Relaxed crystal structures

RbGdTe4 (P4/nbm), relaxed in r2SCAN:
{"group": "P4/nbm", "origin": 2, "cell": {"a": 6.911, "c": 9.139}, "sites": [["Rb", "2a", 0.25, 0.25, 0], ["Gd", "2b", 0.25, 0.25, 0.5], ["Te", "8m", 0.1067, 0.8933, 0.2974]]}

FeRuTe4 (P21/c), relaxed in r2SCAN:
{"group": "P2_1/c", "cell": {"a": 6.359, "b": 6.365, "c": 6.365, "beta": 90.34}, "sites": [["Ru", "2a", 0, 0, 0], ["Fe", "2d", 0.5, 0, 0.5], ["Te", "4e", 0.3763, 0.3691, 0.3686], ["Te", "4e", 0.1328, 0.6248, 0.8757]]}

ZrGeTe4 (Cmc21), relaxed in r2SCAN:
{"group": "Cmc2_1", "cell": {"a": 4.029, "b": 16.792, "c": 11.154}, "sites": [["Zr", "4a", 0, 0.3443, 0.222], ["Ge", "4a", 0, 0.2288, 0.0305], ["Te", "4a", 0.5, 0.4737, 0.2532], ["Te", "4a", 0.5, 0.3962, 0.038], ["Te", "4a", 0.5, 0.224, 0.2992], ["Te", "4a", 0, 0.3751, 0.4956]]}

LiIrTe4 (P21/c), relaxed in r2SCAN:
{"group": "P2_1/c", "cell": {"a": 6.817, "b": 6.584, "c": 6.633, "beta": 88.09}, "sites": [["Ir", "2a", 0, 0, 0], ["Li", "2d", 0.5, 0, 0.5], ["Te", "4e", 0.3673, 0.3905, 0.385], ["Te", "4e", 0.1096, 0.631, 0.864]]}

NaIrTe4 (P21/c), relaxed in r2SCAN:
{"group": "P2_1/c", "cell": {"a": 7.14, "b": 6.687, "c": 6.789, "beta": 89.84}, "sites": [["Ir", "2a", 0, 0, 0], ["Na", "2d", 0.5, 0, 0.5], ["Te", "4e", 0.3529, 0.4068, 0.3943], ["Te", "4e", 0.0962, 0.6336, 0.8639]]}

LiRhTe4 (P21/c), relaxed in r2SCAN:
{"group": "P2_1/c", "cell": {"a": 6.818, "b": 6.588, "c": 6.651, "beta": 88.4}, "sites": [["Rh", "2a", 0, 0, 0], ["Li", "2d", 0.5, 0, 0.5], ["Te", "4e", 0.3671, 0.3925, 0.3851], ["Te", "4e", 0.108, 0.6305, 0.8652]]}

NaLaTe4 (P4/nbm), relaxed in r2SCAN:
{"group": "P4/nbm", "origin": 2, "cell": {"a": 6.962, "c": 8.228}, "sites": [["Na", "2a", 0.25, 0.25, 0], ["La", "2b", 0.25, 0.25, 0.5], ["Te", "8m", 0.1082, 0.8918, 0.2578]]}

FeOsTe4 (P2/m), relaxed in r2SCAN:
{"group": "P2/m", "cell": {"a": 5.296, "b": 3.983, "c": 6.345, "beta": 90.19}, "sites": [["Fe", "1a", 0, 0, 0], ["Os", "1h", 0.5, 0.5, 0.5], ["Te", "2m", 0.2178, 0, 0.3604], ["Te", "2n", 0.7279, 0.5, 0.1306]]}

ZrTiTe4 (P2/m), relaxed in r2SCAN:
{"group": "P2/m", "cell": {"a": 6.791, "b": 3.92, "c": 6.912, "beta": 89.98}, "sites": [["Zr", "1a", 0, 0, 0], ["Ti", "1e", 0.5, 0.5, 0], ["Te", "2m", 0.3439, 0, 0.2455], ["Te", "2n", 0.823, 0.5, 0.2543]]}
